Relaxed surfaces of Sc3SiTe2 (C2/m)

Miller indices refer to the conventional cell with roughly a = 7.0 Å, b = 12.2 Å, c = 7.1 Å, beta = 109.2°. A slab's termination, or an adsorbate's site, needn't be the most stable one. Unless it was free, the lattice is the bulk crystal's, which may come from another functional.

A (10-1) slab (24 Sc, 8 Si and 16 Te atoms), relaxed in r2SCAN:
48
Lattice="8.194 0 0 0 12.1619 0 0 0 23.8979" pbc="T T F"
Te 6.169 6.081 7.33
Te 2.099 6.081 7.387
Te 2.083 1.969 7.474
Te 2.083 10.193 7.474
Si 6.185 2.013 7.606
Si 6.185 10.149 7.606
Sc 4.388 0 7.809
Sc 7.976 0 7.785
Sc 4.286 3.859 7.782
Sc 4.286 8.303 7.782
Sc 8.124 3.923 7.952
Sc 8.124 8.239 7.952
Sc 6.266 2.172 10.327
Sc 6.266 9.99 10.327
Sc 1.769 6.081 10.356
Sc 6.434 6.081 10.396
Te 0.005 0 10.606
Te 4.073 0 10.597
Sc 1.938 2.161 10.609
Si 0.009 4.044 10.564
Te 4.098 4.143 10.584
Te 4.098 8.019 10.584
Si 0.009 8.118 10.564
Sc 1.938 10 10.609
Te 6.103 1.938 13.314
Si 1.998 2.037 13.334
Sc 0.069 3.919 13.289
Te 2.002 6.081 13.292
Te 6.128 6.081 13.301
Sc 0.069 8.242 13.289
Si 1.998 10.125 13.334
Te 6.103 10.224 13.314
Sc 0.238 0 13.542
Sc 3.767 0 13.501
Sc 3.935 3.909 13.571
Sc 3.935 8.253 13.571
Sc 2.077 2.158 15.946
Sc 2.077 10.004 15.946
Sc 5.915 2.222 16.116
Sc 2.225 6.081 16.113
Sc 5.813 6.081 16.089
Sc 5.915 9.94 16.116
Si 4.016 4.068 16.292
Si 4.016 8.094 16.292
Te 8.118 4.112 16.424
Te 8.118 8.05 16.424
Te 8.102 0 16.511
Te 4.032 0 16.567

A (131) slab (24 Sc, 8 Si and 16 Te atoms), relaxed in r2SCAN:
48
Lattice="9.141 0 0 3.7449 10.9003 0 0 0 23.9309" pbc="T T F"
Te 8.258 6.348 7.348
Te 4.611 4.513 7.391
Te 6.369 0.895 7.49
Te 11.867 8.16 7.499
Si 10.05 2.672 7.611
Si 6.431 9.999 7.627
Sc 0.174 0.068 7.797
Sc 3.419 1.697 7.805
Sc 1.787 5.164 7.789
Sc 8.943 9.169 7.822
Sc 7.491 3.547 7.971
Sc 5.536 7.442 7.968
Sc 9.873 2.794 10.339
Sc 6.438 9.798 10.347
Sc 4.829 4.648 10.384
Sc 8.047 6.237 10.406
Sc 6.44 1.096 10.621
Te 3.623 1.838 10.618
Si 7.322 3.639 10.583
Te 11.009 5.456 10.597
Si 5.549 7.252 10.583
Sc 3.01 8.108 10.61
Te 9.284 9.065 10.602
Te 12.88 10.898 10.619
Si 6.464 0.921 13.348
Te 1.023 2.722 13.313
Sc 7.346 3.464 13.31
Te 4.652 4.562 13.311
Te 8.248 6.395 13.329
Sc 5.38 7.352 13.32
Si 2.841 8.208 13.348
Te 6.523 10.004 13.334
Sc 9.485 9.223 13.525
Sc 12.703 10.812 13.547
Sc 3.914 1.766 13.592
Sc 1.952 5.662 13.584
Sc 6.295 1.013 15.96
Sc 2.854 8.018 15.963
Sc 1.227 2.863 16.126
Sc 4.472 4.492 16.134
Sc 8.589 6.291 16.109
Sc 6.603 10.296 16.142
Si 3.736 1.888 16.32
Si 1.959 5.461 16.304
Te 7.417 3.665 16.441
Te 5.664 7.3 16.432
Te 0.034 0.047 16.54
Te 9.273 9.112 16.583
